Relaxed surfaces of CaSi2 (R-3m)

Miller indices refer to the conventional cell with roughly a = 3.9 Å, c = 30.6 Å. A slab's termination, or an adsorbate's site, needn't be the most stable one. Unless it was free, the lattice is the bulk crystal's, which may come from another functional.

A (0001) slab with Ca beyond the crystal's formula (Ca4Si6), relaxed in r2SCAN:
10
Lattice="3.8671 0 0 -1.9336 3.349 0 0 0 30.0152" pbc="T T F"
Ca 0 0 7.635
Si 0 2.233 9.594
Si 1.934 1.116 10.349
Ca 0 0 12.387
Si 0 2.233 14.529
Si 0 0 15.486
Ca 0 2.233 17.628
Si 1.934 1.116 19.666
Si 0 0 20.421
Ca 0 2.233 22.38

A (0001) slab with Si2 beyond the crystal's formula (Ca2Si6), relaxed in r2SCAN:
8
Lattice="3.8671 0 0 -1.9336 3.349 0 0 0 25.9649" pbc="T T F"
Si 0 0 7.58
Si 0 2.233 8.222
Ca 1.934 1.116 10.353
Si 0 0 12.501
Si 1.934 1.116 13.463
Ca 0 0 15.612
Si 0 2.233 17.743
Si 1.934 1.116 18.385

A (0001) slab with Ca3 beyond the crystal's formula (Ca8Si10), relaxed in r2SCAN:
18
Lattice="3.8671 0 0 0 6.698 0 0 0 30.0152" pbc="T T F"
Ca 0 0.003 8.107
Ca 1.934 3.367 8.173
Si 0 2.281 10.095
Si 1.934 0.92 10.246
Si 0 4.592 10.197
Ca 1.934 3.356 12.302
Ca 0 6.696 12.382
Si 0 2.235 14.531
Si 1.934 5.58 14.545
Si 1.934 3.351 15.47
Si 0 6.696 15.484
Ca 0 2.234 17.633
Ca 1.934 5.574 17.713
Si 1.934 1.313 19.769
Si 0 4.339 19.818
Si 0 6.649 19.92
Ca 1.934 5.564 21.842
Ca 0 2.229 21.908
